Relaxed structures: PtSeTe on MoTeSe

In the stack, the two sheets are strained by up to about 3% to share a cell.

The stack (Mo4Pt3Se7Te7), relaxed in r2SCAN+rVV10:
21
Lattice="6.7436 0 0 -3.3718 5.8402 0 0 0 23.8182" pbc="T T F"
Te 0 1.947 6.979
Te 3.372 1.947 6.98
Te -1.686 4.866 6.98
Te 1.685 4.867 6.979
Mo 3.369 0.001 8.854
Mo -1.685 2.919 8.854
Mo 1.688 2.922 8.853
Mo 3.371 5.839 8.853
Se 0.006 1.946 10.472
Se 3.373 1.948 10.485
Se -1.688 4.863 10.481
Se 1.68 4.871 10.477
Te 2.562 0.175 14.119
Te -0.823 2.118 14.126
Te 2.563 4.057 14.121
Pt 0.311 0.17 15.501
Pt 3.682 2.116 15.512
Pt 0.311 4.064 15.503
Se 4.807 0.168 16.789
Se 1.431 2.117 16.789
Se -1.937 4.065 16.788
